Relaxed point defects in SbTaO5 (Cc)

Each is one defect in a periodic cell, named by the atoms that it adds and removes. Nearby atoms may have rearranged, and its site needn't be the most stable one. Unless it was free, the lattice is the bulk crystal's, which may come from another functional.

O in place of one Ta atom (O51Sb10Ta9, charge -1), loosely relaxed in r2SCAN:
70
Lattice="7.7745 2.4049 -5.2443 -6.4576 7.2147 -0.0462 5.1407 7.2147 5.3366" pbc="T T T"
O 7.396 2.975 -4.018
Ta 5.604 3.49 -4.028
Sb 2.8 6.063 -3.791
Sb 2.777 10.863 -3.774
O 4.646 2.029 -3.277
O 4.608 6.85 -3.273
O 2.004 7.581 -2.871
O 8.468 5.183 -2.829
O 5.616 4.584 -2.543
O -0.833 6.878 -2.452
O 5.559 9.288 -2.434
O 3.064 5.157 -1.985
O 3.047 9.999 -1.966
O 9.559 7.55 -1.939
Ta 5.095 6.09 -1.376
Ta -1.358 8.37 -1.406
O 0.339 9.137 -1.361
Ta 5.071 10.802 -1.396
O 0.191 4.302 -1.294
O 6.825 6.75 -1.307
O 6.78 11.538 -1.295
Sb 8.604 10.821 -1.16
Sb 2.23 3.53 -1.139
Sb 8.62 5.951 -1.071
Sb 2.147 8.378 -1.133
O -0.887 3.521 -1.023
O 4.011 2.762 -0.659
O 3.96 7.563 -0.689
O 3.996 12.416 -0.686
O -2.579 5.324 -0.578
O 10.455 10.056 -0.612
O 1.386 2.029 -0.262
O 1.354 6.823 -0.247
O 1.358 11.651 -0.203
O 7.763 14.071 -0.175
O 7.867 9.315 -0.15
O -0.87 3 0.131
O 4.954 5.089 0.175
O 4.952 9.947 0.228
O 4.93 14.732 0.214
O -1.463 7.599 0.258
O 2.428 4.423 0.646
O -4.091 6.908 0.642
O 2.442 9.221 0.672
O 9.019 11.732 0.667
O 2.434 14.085 0.667
Ta -2.04 5.962 1.148
Ta -1.995 10.771 1.223
O -0.316 5.258 1.264
O 6.118 7.661 1.275
Ta 4.373 8.441 1.34
O -0.284 10.109 1.283
Ta 4.405 13.105 1.287
O 6.163 12.459 1.381
Sb 1.487 6.019 1.498
Sb 7.878 8.402 1.536
Sb 1.558 10.867 1.57
O 3.339 11.666 1.838
O -3.157 9.265 1.938
O 3.281 6.817 2.001
O 0.649 7.5 2.411
O 7.186 10.009 2.444
O 0.725 12.409 2.424
O -2.115 11.721 2.806
O 4.415 9.18 2.926
O 1.696 9.932 3.271
O 1.772 14.824 3.308
Ta 3.761 6.016 3.914
O 5.48 6.727 3.99
Sb 0.823 13.188 4.167

O in place of one Ta atom (O51Sb10Ta9, charge -3), loosely relaxed in r2SCAN:
70
Lattice="7.7745 2.4049 -5.2443 -6.4576 7.2147 -0.0462 5.1407 7.2147 5.3366" pbc="T T T"
Ta 5.794 3.768 -4.169
O 0.973 10.086 -3.992
Sb 2.8 6.057 -3.791
Sb 2.782 10.84 -3.776
O 4.639 2.1 -3.31
O 4.613 6.85 -3.284
O 1.999 7.576 -2.87
O 8.485 5.165 -2.814
O 5.605 4.513 -2.467
O -0.833 6.928 -2.487
O 5.561 9.301 -2.471
O 3.072 5.157 -1.99
O 3.058 9.986 -1.959
O 9.551 7.559 -1.925
Ta -1.374 8.472 -1.485
Ta 5.082 6.046 -1.4
Ta 5.069 10.794 -1.401
O 6.815 6.722 -1.319
O 0.354 9.15 -1.349
O 6.773 11.545 -1.315
Sb 8.604 10.833 -1.152
Sb 2.115 3.545 -1.126
Sb 8.617 5.959 -1.069
Sb 2.148 8.365 -1.129
O -0.783 3.464 -1.03
O 0.261 4.407 -1.013
O 3.962 2.796 -0.659
O 3.954 7.542 -0.72
O 3.997 12.408 -0.7
O -2.576 5.313 -0.611
O 10.442 10.033 -0.599
O 1.391 1.991 -0.233
O 1.356 6.819 -0.241
O 7.845 9.317 -0.193
O 1.367 11.653 -0.198
O 7.763 14.082 -0.17
O 4.952 5.115 0.2
O -1.493 7.602 0.165
O 4.958 9.949 0.228
O 4.944 14.716 0.172
O -1.185 2.928 0.327
O 2.445 4.419 0.684
O -4.077 6.881 0.651
O 2.45 9.216 0.664
O 8.944 11.723 0.668
O 2.455 14.096 0.655
Ta -2.035 5.969 1.096
O 6.202 7.68 1.237
Ta -2.019 10.78 1.217
O -0.322 5.297 1.347
Ta 4.424 8.381 1.3
O -0.291 10.127 1.274
Ta 4.396 13.128 1.286
O 6.152 12.471 1.39
Sb 1.484 6.01 1.502
Sb 7.954 8.478 1.534
Sb 1.571 10.854 1.571
O 3.347 11.669 1.821
O -3.154 9.258 1.941
O 3.289 6.748 1.958
O 0.695 7.537 2.401
O 0.73 12.403 2.414
O 7.128 10.002 2.454
O -2.128 11.718 2.806
O 4.346 8.914 2.925
O 1.686 9.951 3.285
O 1.779 14.833 3.295
Ta 3.764 6.056 3.899
O 5.502 6.707 3.99
Sb 0.846 13.187 4.157

O in place of one Ta atom (O51Sb10Ta9, charge -5), loosely relaxed in r2SCAN:
70
Lattice="7.7745 2.4049 -5.2443 -6.4576 7.2147 -0.0462 5.1407 7.2147 5.3366" pbc="T T T"
Ta 5.826 3.851 -4.166
O 1.001 10.078 -3.996
Sb 2.844 6.043 -3.776
Sb 2.768 10.852 -3.791
O 4.646 6.854 -3.273
O 4.55 2.043 -3.238
O 8.512 5.161 -2.767
O 2.012 7.533 -2.835
O -0.825 6.979 -2.481
O 5.57 9.276 -2.512
O 5.647 4.464 -2.361
O 3.212 5.153 -1.998
O 3.063 9.969 -1.96
O 9.561 7.528 -1.868
Ta -1.352 8.488 -1.503
O 0.687 4.869 -1.377
Ta 5.121 6.02 -1.385
Ta 5.062 10.745 -1.401
O 6.854 6.72 -1.282
O 0.385 9.133 -1.336
O 6.766 11.489 -1.318
Sb 2.128 3.583 -1.176
Sb 2.19 8.349 -1.11
Sb 8.595 10.785 -1.094
Sb 8.632 5.896 -0.991
O 3.983 7.539 -0.692
O 3.931 2.792 -0.632
O -2.599 5.289 -0.633
O 10.426 9.969 -0.561
O 4.015 12.348 -0.65
O 1.342 2.089 -0.22
O 7.82 9.261 -0.169
O 1.249 11.604 -0.222
O 7.791 14.08 -0.151
O 1.39 6.893 -0.133
O -1.506 7.579 0.153
O 4.947 9.901 0.226
O 4.946 5.13 0.254
O 4.958 14.603 0.291
O -1.381 2.904 0.365
O -4.087 6.894 0.639
O 2.444 4.437 0.698
O 2.429 9.202 0.689
O 8.918 11.673 0.698
O 2.43 14.045 0.709
Ta -1.994 5.93 1.048
Ta -2.091 10.803 1.227
O 6.276 12.434 1.241
O -0.272 5.265 1.293
O 6.149 7.67 1.321
O -0.389 10.043 1.255
Ta 4.38 8.408 1.422
Ta 4.453 12.884 1.503
Sb 1.511 6.006 1.555
Sb 7.934 8.428 1.563
Sb 1.423 10.787 1.555
O 3.124 11.595 1.654
O -3.176 9.246 1.949
O 3.294 6.777 2.06
O 7.121 9.97 2.448
O 0.623 12.347 2.433
O 0.667 7.486 2.462
O -2.17 11.676 2.85
O 4.36 9.134 2.972
O 4.737 11.68 3.111
O 1.608 9.903 3.276
O 1.729 14.786 3.326
O 5.443 6.679 4.025
Ta 3.714 5.949 4.058
Sb 0.809 13.181 4.158

O in place of one Ta atom (O51Sb10Ta9, charge -7), loosely relaxed in r2SCAN:
70
Lattice="7.7745 2.4049 -5.2443 -6.4576 7.2147 -0.0462 5.1407 7.2147 5.3366" pbc="T T T"
Ta 5.771 3.578 -4.038
Sb 2.863 6.05 -3.835
O 0.961 9.908 -3.828
Sb 2.743 10.761 -3.722
O 4.749 6.846 -3.391
O 4.596 2.099 -3.307
O 2.024 7.558 -2.872
O 8.491 5.122 -2.759
O -0.968 7.109 -2.566
O 5.584 9.298 -2.512
O 5.655 4.411 -2.353
O 0.065 4.995 -2.21
O 3.259 5.327 -2.089
O 3.076 9.945 -1.915
O 9.57 7.574 -1.811
Ta 5.029 5.987 -1.419
Ta -1.369 8.531 -1.421
Ta 5.112 10.814 -1.433
O 6.839 11.481 -1.398
Sb 1.117 3.487 -1.341
O 6.814 6.682 -1.34
O 0.406 9.113 -1.263
Sb 2.192 8.314 -1.108
Sb 8.666 10.79 -1.125
Sb 8.613 5.929 -1.009
O -2.55 5.431 -0.687
O 4.011 7.593 -0.682
O 3.996 12.345 -0.672
O 4.068 2.749 -0.575
O 10.468 9.943 -0.586
O -0.872 3.643 -0.437
O 7.861 9.254 -0.262
O 1.3 1.795 -0.168
O 1.443 6.78 -0.187
O 1.291 11.625 -0.205
O 7.879 14.117 -0.201
O 4.946 5.178 0.246
O -1.411 7.583 0.19
O 4.977 9.924 0.188
O 4.978 14.62 0.317
O -1.222 2.582 0.364
O 9.002 11.686 0.646
O -4.031 6.833 0.709
O 2.447 9.202 0.694
O 2.379 14.072 0.692
O 2.506 4.464 0.946
O 6.331 12.465 0.963
Ta -1.954 5.935 1.066
Ta -2.189 10.808 1.112
O 6.122 7.658 1.24
O -0.384 10.169 1.315
O -0.215 5.325 1.385
Ta 4.424 8.465 1.39
Sb 7.919 8.463 1.51
Sb 1.586 6.022 1.584
Sb 1.439 10.84 1.573
Ta 4.54 12.916 1.561
O 3.203 11.59 1.728
O -3.188 9.22 1.968
O 3.363 6.89 2.091
O 7.172 10.013 2.299
O 0.754 7.549 2.402
O 0.703 12.423 2.448
O 4.717 9.35 2.897
O -2.125 11.652 2.878
O 1.721 9.904 3.263
O 1.704 14.888 3.319
Ta 3.774 5.859 4.033
O 5.459 6.715 4.034
Sb 0.837 13.281 4.164

O in place of one Ta atom (O51Sb10Ta9, charge -2, atomic moments summing to 0.9 μB), loosely relaxed in r2SCAN:
70
Lattice="7.7745 2.4049 -5.2443 -6.4576 7.2147 -0.0462 5.1407 7.2147 5.3366" pbc="T T T"
Ta 5.656 3.544 -4.064
O 0.954 10.149 -4.035
Sb 2.797 6.056 -3.79
Sb 2.785 10.857 -3.775
O 4.655 2.063 -3.311
O 4.612 6.843 -3.289
O 1.996 7.581 -2.88
O 8.483 5.173 -2.816
O 5.613 4.565 -2.53
O -0.838 6.909 -2.467
O 5.559 9.298 -2.448
O 3.055 5.149 -1.991
O 3.051 9.997 -1.964
O 9.557 7.554 -1.934
Ta 5.086 6.081 -1.39
Ta -1.377 8.41 -1.422
O 0.337 9.145 -1.361
Ta 5.077 10.805 -1.398
O 6.821 6.737 -1.32
O 6.786 11.544 -1.307
Sb 8.61 10.828 -1.163
Sb 2.137 3.533 -1.138
O 0.229 4.323 -1.138
Sb 8.621 5.956 -1.07
Sb 2.142 8.377 -1.141
O -0.903 3.491 -0.917
O 3.981 2.783 -0.675
O 3.95 7.551 -0.738
O 3.995 12.414 -0.684
O -2.576 5.346 -0.596
O 10.46 10.052 -0.623
O 1.406 1.994 -0.245
O 1.354 6.834 -0.244
O 7.873 9.314 -0.173
O 1.361 11.655 -0.199
O 7.771 14.069 -0.175
O 4.954 5.101 0.176
O -1.474 7.611 0.232
O 4.961 9.948 0.217
O 4.933 14.725 0.195
O -0.984 2.977 0.29
O 2.434 4.424 0.656
O -4.089 6.89 0.655
O 2.45 9.224 0.663
O 9.001 11.727 0.662
O 2.442 14.087 0.665
Ta -2.042 5.964 1.134
O 6.155 7.655 1.236
Ta -2.01 10.774 1.203
O -0.319 5.299 1.314
Ta 4.393 8.415 1.321
O -0.291 10.12 1.272
Ta 4.401 13.112 1.295
O 6.157 12.46 1.377
Sb 1.488 6.018 1.495
Sb 7.897 8.427 1.529
Sb 1.56 10.862 1.569
O 3.34 11.666 1.838
O -3.152 9.264 1.936
O 3.287 6.79 1.984
O 0.68 7.523 2.402
O 7.174 10 2.439
O 0.728 12.406 2.424
O -2.121 11.714 2.796
O 4.433 9.086 2.907
O 1.699 9.94 3.27
O 1.779 14.831 3.298
Ta 3.763 6.019 3.902
O 5.487 6.716 3.988
Sb 0.829 13.192 4.167

O in place of one Ta atom (O51Sb10Ta9, charge -4, atomic moments summing to 0.8 μB), loosely relaxed in r2SCAN:
70
Lattice="7.7745 2.4049 -5.2443 -6.4576 7.2147 -0.0462 5.1407 7.2147 5.3366" pbc="T T T"
Ta 5.829 3.858 -4.181
O 0.997 10.085 -4.009
Sb 2.818 6.039 -3.784
Sb 2.765 10.844 -3.79
O 4.623 6.839 -3.274
O 4.556 2.006 -3.225
O 8.49 5.157 -2.786
O 1.991 7.52 -2.835
O -0.843 6.907 -2.469
O 5.576 9.272 -2.505
O 5.618 4.468 -2.374
O 3.153 5.142 -1.985
O 3.068 9.966 -1.966
O 9.552 7.53 -1.886
Ta -1.344 8.462 -1.496
Ta 5.111 6.013 -1.386
O 0.385 9.119 -1.351
Ta 5.059 10.74 -1.407
O 0.677 4.819 -1.33
O 6.836 6.731 -1.299
O 6.756 11.5 -1.312
Sb 2.226 3.531 -1.125
Sb 2.189 8.351 -1.116
Sb 8.582 10.793 -1.103
Sb 8.612 5.911 -1.024
O 3.972 7.535 -0.703
O 3.989 12.364 -0.668
O 3.992 2.77 -0.609
O -2.594 5.284 -0.632
O 10.417 9.99 -0.574
O 1.343 2.089 -0.216
O 7.82 9.274 -0.154
O 1.277 11.615 -0.212
O 7.766 14.08 -0.154
O 1.392 6.882 -0.146
O -1.497 7.553 0.154
O 4.95 9.914 0.229
O -1.376 2.913 0.333
O 4.945 5.125 0.254
O 4.919 14.648 0.262
O -4.09 6.888 0.638
O 2.461 4.432 0.699
O 2.441 9.214 0.685
O 8.9 11.679 0.701
O 2.426 14.046 0.695
Ta -1.999 5.919 1.064
O -0.268 5.253 1.262
O 6.157 7.677 1.326
O -0.358 10.055 1.267
Ta -2.052 10.803 1.263
O 6.191 12.451 1.289
Ta 4.385 8.404 1.395
Ta 4.39 13.009 1.375
Sb 1.506 6.009 1.55
Sb 7.929 8.437 1.575
Sb 1.455 10.803 1.561
O 3.179 11.629 1.725
O -3.175 9.251 1.945
O 3.29 6.775 2.049
O 0.648 12.357 2.434
O 0.66 7.482 2.458
O 7.123 9.989 2.482
O -2.153 11.693 2.869
O 4.324 9.123 2.962
O 4.884 11.573 3.209
O 1.615 9.908 3.277
O 1.727 14.786 3.334
Ta 3.718 5.999 4.016
O 5.447 6.698 4.022
Sb 0.807 13.182 4.16

O in place of one Ta atom (O51Sb10Ta9, charge -6, atomic moments summing to 0.8 μB), loosely relaxed in r2SCAN:
70
Lattice="7.7745 2.4049 -5.2443 -6.4576 7.2147 -0.0462 5.1407 7.2147 5.3366" pbc="T T T"
Ta 5.767 3.569 -4.036
O 0.98 9.934 -3.867
Sb 2.859 6.041 -3.821
Sb 2.754 10.789 -3.72
O 4.735 6.856 -3.373
O 4.607 2.085 -3.306
O 2.027 7.561 -2.875
O 8.485 5.132 -2.761
O -0.955 7.071 -2.549
O 5.578 9.307 -2.493
O 5.662 4.41 -2.362
O 0.168 5.004 -2.161
O 3.251 5.314 -2.074
O 3.076 9.954 -1.918
O 9.568 7.567 -1.824
Sb 0.917 3.346 -1.46
Ta 5.026 5.982 -1.427
Ta -1.362 8.518 -1.404
Ta 5.112 10.827 -1.425
O 6.842 11.482 -1.394
O 6.809 6.681 -1.332
O 0.403 9.126 -1.285
Sb 2.186 8.326 -1.114
Sb 8.667 10.786 -1.126
Sb 8.612 5.938 -1.008
O -2.551 5.429 -0.659
O 4.013 7.599 -0.66
O 4.084 2.744 -0.59
O 10.468 9.936 -0.586
O 3.997 12.353 -0.645
O -0.883 3.64 -0.453
O 1.335 1.872 -0.184
O 1.427 6.809 -0.186
O 7.853 9.268 -0.22
O 1.313 11.629 -0.194
O 7.871 14.11 -0.187
O 4.941 5.192 0.246
O -1.404 7.591 0.209
O 4.983 9.922 0.196
O 4.977 14.61 0.312
O -1.223 2.585 0.359
O -4.043 6.875 0.689
O 2.454 9.212 0.692
O 9.007 11.68 0.652
O 2.395 14.07 0.699
O 2.47 4.453 0.867
O 6.323 12.445 0.971
Ta -1.959 5.951 1.091
Ta -2.188 10.816 1.091
O 6.136 7.671 1.258
Ta 4.422 8.431 1.342
O -0.386 10.187 1.313
O -0.231 5.313 1.372
Sb 7.942 8.452 1.528
Ta 4.548 12.93 1.542
Sb 1.579 6.006 1.562
Sb 1.455 10.841 1.579
O 3.238 11.597 1.778
O -3.191 9.232 1.971
O 3.364 6.887 2.078
O 7.195 10.027 2.347
O 0.749 7.523 2.414
O 0.714 12.422 2.449
O 4.706 9.334 2.886
O -2.147 11.661 2.855
O 1.73 9.897 3.264
O 1.708 14.883 3.324
Ta 3.774 5.86 4.026
O 5.462 6.717 4.036
Sb 0.837 13.263 4.169

O in place of one Sb atom (O51Sb9Ta10, charge -1, atomic moments summing to 1.7 μB), loosely relaxed in r2SCAN:
70
Lattice="7.7745 2.4049 -5.2443 -6.4576 7.2147 -0.0462 5.1407 7.2147 5.3366" pbc="T T T"
Ta 5.725 3.536 -4.066
O 0.743 9.831 -4.127
O 9.039 4.336 -3.818
Sb 2.823 6.053 -3.807
O 4.667 6.8 -3.33
O 4.55 2.031 -3.221
O 8.41 5.392 -3.127
O 2.088 7.591 -2.898
O -0.825 6.91 -2.482
O 5.693 4.452 -2.386
O 5.675 9.207 -2.436
O 3.145 5.176 -1.996
O 9.58 7.554 -1.952
O 3.177 9.948 -1.785
Ta 4.93 10.761 -1.538
Ta 5.15 5.979 -1.403
O 6.879 6.733 -1.398
Ta -1.38 8.449 -1.45
O 0.375 4.307 -1.33
O 0.343 9.101 -1.311
O 6.723 11.487 -1.279
Sb 2.198 8.401 -1.162
Sb 2.204 3.668 -1.107
Sb 8.654 6.014 -1.069
Sb 8.511 10.81 -1.098
O -2.433 5.117 -0.76
O 3.96 12.407 -0.652
O 3.94 2.775 -0.597
O 4.016 7.542 -0.636
O 10.348 9.999 -0.624
O 1.408 6.86 -0.252
O 1.395 11.661 -0.289
O 7.83 14.104 -0.189
O 7.814 9.249 -0.142
O 1.247 2.109 0.086
O -1.463 2.715 0.179
O 5.021 5.14 0.209
O -1.643 7.514 0.164
O 4.962 14.704 0.176
O 4.995 9.973 0.268
O -3.9 6.751 0.565
O 2.493 4.485 0.685
O 2.44 9.206 0.708
O 8.828 11.678 0.699
O 2.445 14.072 0.688
O -0.239 5.304 1.214
Ta -1.994 5.913 1.198
Ta 4.472 8.444 1.19
Ta 4.448 13.193 1.242
O 6.16 7.644 1.329
O -0.261 10.09 1.281
Ta -1.981 10.813 1.296
O 6.163 12.505 1.383
Sb 1.536 6.098 1.51
Sb 1.538 10.824 1.463
Sb 7.923 8.439 1.574
O 3.325 6.867 2.036
O 3.351 11.632 1.971
O -2.935 9.365 2.052
O 0.746 12.373 2.343
O 0.67 7.566 2.419
O 7.089 9.881 2.627
O -2.069 11.837 2.835
O 4.315 9.237 2.886
O 1.776 9.982 3.302
O 1.784 14.764 3.319
Ta 3.832 6.143 3.943
Ta 3.792 10.781 3.891
O 5.574 6.782 3.976
Sb 0.887 13.145 4.078

O in place of one Sb atom (O51Sb9Ta10, charge -3), loosely relaxed in r2SCAN:
70
Lattice="7.7745 2.4049 -5.2443 -6.4576 7.2147 -0.0462 5.1407 7.2147 5.3366" pbc="T T T"
O 7.022 2.488 -4.568
Ta 5.664 3.575 -4.119
Sb 2.823 6.053 -3.795
O 4.561 2.053 -3.266
O 4.671 6.769 -3.308
O 8.272 5.302 -3.018
O 2.055 7.556 -2.865
O -0.822 6.93 -2.516
O 5.709 4.393 -2.396
O 5.681 9.21 -2.408
O 3.141 5.134 -1.985
O 9.576 7.591 -1.911
O 3.172 9.927 -1.795
Ta 4.904 10.754 -1.528
O 0.383 4.337 -1.363
Ta 5.146 5.954 -1.425
O 6.853 6.714 -1.366
Ta -1.358 8.475 -1.431
O 0.386 9.139 -1.394
O 6.697 11.505 -1.222
Sb 2.199 3.598 -1.062
Sb 8.658 5.974 -1.145
Sb 2.203 8.394 -1.141
Sb 8.465 10.812 -1.113
O -2.374 5.118 -0.79
O 10.251 10.049 -0.666
O 3.987 2.77 -0.574
O 4.022 7.525 -0.626
O 3.949 12.365 -0.644
O 1.395 11.668 -0.254
O 1.441 6.854 -0.219
O 7.844 14.018 -0.218
O 7.786 9.245 -0.141
O 1.117 2.216 0.03
O 4.978 14.617 0.136
O -1.529 2.753 0.191
O 5.027 5.143 0.208
O -1.396 7.545 0.151
O 4.978 9.95 0.28
O -3.819 6.671 0.563
O 2.514 4.499 0.731
O 2.43 9.215 0.719
O 8.847 11.642 0.72
O 2.449 14.055 0.655
O -0.281 5.326 1.219
Ta -2.071 6.008 1.168
Ta 4.468 8.411 1.212
Ta 4.444 13.175 1.24
O 6.165 7.639 1.323
O -0.274 10.137 1.322
O 1.305 1.94 1.371
Ta -2.002 10.891 1.377
O 6.167 12.487 1.39
Sb 1.527 10.844 1.492
Sb 1.507 6.079 1.551
Sb 7.943 8.42 1.573
O 3.374 11.599 1.977
O 3.314 6.894 2.093
O -2.872 9.379 2.094
O 0.631 7.586 2.403
O 0.81 12.401 2.403
O 7.112 9.88 2.602
O 4.329 9.22 2.908
O -2.067 11.919 2.885
O 1.768 9.972 3.306
O 1.836 14.784 3.322
O 5.652 6.802 3.875
Ta 3.823 10.796 3.888
Ta 3.88 6.28 4.088
Sb 0.92 13.162 4.165

O in place of one Sb atom (O51Sb9Ta10, charge -5), loosely relaxed in r2SCAN:
70
Lattice="7.7745 2.4049 -5.2443 -6.4576 7.2147 -0.0462 5.1407 7.2147 5.3366" pbc="T T T"
O 7.068 2.345 -4.673
Ta 5.908 3.624 -4.081
Sb 2.814 6.062 -3.771
O 7.721 4.402 -3.394
O 4.662 2.086 -3.267
O 4.664 6.79 -3.285
O 2.072 7.579 -2.827
O -0.81 6.942 -2.482
O 5.695 9.251 -2.43
O 5.62 4.392 -2.311
O 3.076 5.165 -1.944
O 9.724 7.845 -1.871
O 3.187 9.948 -1.784
Ta 4.916 10.807 -1.496
O 0.391 4.385 -1.367
Ta 5.084 5.949 -1.383
Ta -1.334 8.477 -1.428
O 0.404 9.167 -1.376
Sb 8.587 5.902 -1.258
O 6.708 6.784 -1.272
O 6.732 11.524 -1.233
Sb 2.176 3.581 -1.063
Sb 2.222 8.428 -1.106
Sb 8.521 10.859 -1.065
O -2.371 5.161 -0.787
O 3.967 2.765 -0.563
O 4.005 7.561 -0.601
O 10.332 10.164 -0.637
O 4.051 12.262 -0.505
O 1.121 2.05 -0.256
O 1.434 6.891 -0.181
O 1.338 11.654 -0.179
O 7.845 14.056 -0.186
O 7.845 9.279 -0.139
O -1.588 2.813 0.114
O 4.976 14.59 0.113
O -1.37 7.538 0.161
O 4.947 5.169 0.284
O 5.056 9.909 0.253
O -3.795 6.684 0.574
O 2.455 9.246 0.74
O 2.478 14.062 0.667
O 2.438 4.459 0.757
O 8.876 11.686 0.764
O 1.163 1.673 1.136
Ta -2.05 6.004 1.192
Ta 4.549 8.405 1.225
Ta 4.412 13.194 1.217
O -0.238 5.32 1.317
O 6.249 7.666 1.347
O -0.32 10.116 1.355
Ta -2.042 10.881 1.391
O 6.159 12.52 1.406
Sb 1.492 10.837 1.517
Sb 1.549 6.147 1.597
Sb 8.038 8.438 1.562
O 3.395 6.948 2.038
O 3.348 11.619 1.992
O -2.99 9.399 2.105
O 0.675 7.678 2.42
O 0.81 12.404 2.435
O 7.186 9.921 2.559
O 4.363 9.282 2.88
O -2.065 11.887 2.897
O 1.771 10.014 3.322
O 1.862 14.815 3.333
O 5.641 6.782 3.791
Ta 3.823 10.859 3.839
Ta 3.836 6.284 4.085
Sb 0.903 13.202 4.175

O in place of one Sb atom (O51Sb9Ta10, charge -2, atomic moments summing to 0.9 μB), loosely relaxed in r2SCAN:
70
Lattice="7.7745 2.4049 -5.2443 -6.4576 7.2147 -0.0462 5.1407 7.2147 5.3366" pbc="T T T"
O 7.021 2.489 -4.552
Ta 5.647 3.564 -4.119
O 9.048 4.311 -3.809
Sb 2.834 6.075 -3.815
O 4.679 6.773 -3.314
O 4.542 2.068 -3.249
O 8.387 5.35 -3.106
O 2.052 7.563 -2.876
O -0.807 6.929 -2.503
O 5.76 4.419 -2.419
O 5.667 9.219 -2.408
O 3.171 5.15 -2.008
O 9.553 7.546 -1.934
O 3.155 9.938 -1.796
Ta 4.898 10.753 -1.523
Ta 5.151 5.965 -1.433
O 6.873 6.717 -1.384
Ta -1.357 8.467 -1.434
O 0.38 9.145 -1.395
O 0.401 4.296 -1.312
O 6.687 11.512 -1.25
Sb 2.234 3.656 -1.091
Sb 8.653 6.011 -1.055
Sb 2.196 8.394 -1.149
Sb 8.458 10.815 -1.114
O -2.372 5.113 -0.787
O 10.243 10.029 -0.667
O 3.956 2.773 -0.575
O 4.022 7.527 -0.636
O 3.932 12.373 -0.63
O 1.38 11.673 -0.259
O 1.441 6.846 -0.233
O 7.836 14.018 -0.241
O 7.768 9.264 -0.12
O 1.249 2.095 0.097
O 4.986 14.611 0.133
O -1.48 2.725 0.181
O 5.003 5.128 0.186
O -1.402 7.56 0.161
O 4.964 9.954 0.276
O -3.828 6.663 0.557
O 2.487 4.48 0.708
O 2.421 9.212 0.715
O 8.854 11.656 0.708
O 2.456 14.081 0.691
O -0.29 5.32 1.219
Ta -2.075 6.022 1.165
Ta 4.453 8.408 1.209
O 6.157 7.644 1.319
O -0.278 10.133 1.319
Ta 4.468 13.174 1.253
Ta -2 10.882 1.378
O 6.186 12.479 1.403
Sb 1.488 6.085 1.542
Sb 1.529 10.837 1.496
Sb 7.926 8.432 1.59
O 3.378 11.605 1.977
O 3.299 6.882 2.088
O -2.951 9.4 2.087
O 0.619 7.581 2.408
O 0.807 12.402 2.388
O 7.082 9.868 2.648
O 4.322 9.217 2.903
O -2.067 11.925 2.874
O 1.773 9.971 3.309
O 1.838 14.781 3.323
O 5.654 6.813 3.878
Ta 3.817 10.792 3.888
Ta 3.889 6.279 4.085
Sb 0.922 13.159 4.152

O in place of one Sb atom (O51Sb9Ta10, charge -4, atomic moments summing to 0.9 μB), loosely relaxed in r2SCAN:
70
Lattice="7.7745 2.4049 -5.2443 -6.4576 7.2147 -0.0462 5.1407 7.2147 5.3366" pbc="T T T"
O 7.076 2.369 -4.638
Ta 5.892 3.625 -4.077
Sb 2.835 6.065 -3.78
O 7.867 4.438 -3.358
O 4.644 2.098 -3.268
O 4.676 6.797 -3.281
O 2.067 7.567 -2.839
O -0.818 6.945 -2.502
O 5.696 9.262 -2.429
O 5.671 4.414 -2.319
O 3.108 5.168 -1.953
O 9.643 7.715 -1.891
O 3.191 9.933 -1.783
Ta 4.909 10.796 -1.498
O 0.394 4.386 -1.373
Ta 5.102 5.958 -1.382
Ta -1.342 8.487 -1.432
O 0.4 9.163 -1.388
O 6.749 6.795 -1.273
Sb 8.594 5.962 -1.161
O 6.722 11.519 -1.229
Sb 2.189 3.599 -1.075
Sb 2.214 8.417 -1.118
Sb 8.513 10.852 -1.066
O -2.367 5.153 -0.79
O 3.97 2.77 -0.565
O 4.006 7.553 -0.598
O 10.317 10.122 -0.623
O 3.98 12.31 -0.548
O 1.128 2.08 -0.253
O 1.433 6.878 -0.195
O 1.333 11.662 -0.195
O 7.852 14.048 -0.197
O 7.826 9.275 -0.142
O -1.561 2.799 0.131
O 4.97 14.592 0.122
O -1.371 7.543 0.152
O 4.949 5.167 0.271
O 5.013 9.937 0.274
O -3.799 6.683 0.566
O 2.439 4.458 0.748
O 2.437 9.235 0.736
O 2.455 14.068 0.657
O 8.894 11.681 0.761
O 1.23 1.687 1.123
Ta -2.056 6.016 1.187
Ta 4.515 8.41 1.228
Ta 4.443 13.18 1.233
O -0.257 5.306 1.295
O 6.221 7.679 1.348
O -0.315 10.12 1.35
Ta -2.039 10.88 1.393
O 6.177 12.507 1.394
Sb 1.496 10.835 1.516
Sb 1.523 6.122 1.578
Sb 8.01 8.457 1.568
O 3.356 11.617 1.986
O 3.355 6.925 2.077
O -2.997 9.416 2.12
O 0.671 7.642 2.431
O 0.81 12.406 2.423
O 7.17 9.938 2.554
O 4.345 9.267 2.891
O -2.071 11.9 2.897
O 1.772 10.004 3.322
O 1.857 14.815 3.321
O 5.646 6.785 3.817
Ta 3.831 10.853 3.847
Ta 3.861 6.283 4.095
Sb 0.916 13.192 4.168
